Relaxed structures from a DFT study of gaseous CrH; name: chromium monohydride

They can include metastable forms and fragments. An ion may have rearranged or come apart. Learned potentials proposed many of the starting structures.

The neutral form of CrH (1 Cr and 1 H atoms, sextet), relaxed in ωB97X-D3(BJ):
2
pbc="F F F"
Cr 0.705 -0.154 -0.423
H -0.705 0.154 0.423

The cation of CrH (1 Cr and 1 H atoms, charge +1, quintet), relaxed in ωB97X-D3(BJ):
2
pbc="F F F"
Cr 0.676 -0.133 -0.403
H -0.676 0.133 0.403

The anion of CrH (1 Cr and 1 H atoms, charge -1, quintet), relaxed in ωB97X-D3(BJ):
2
pbc="F F F"
Cr 0.738 -0.145 -0.439
H -0.738 0.145 0.439
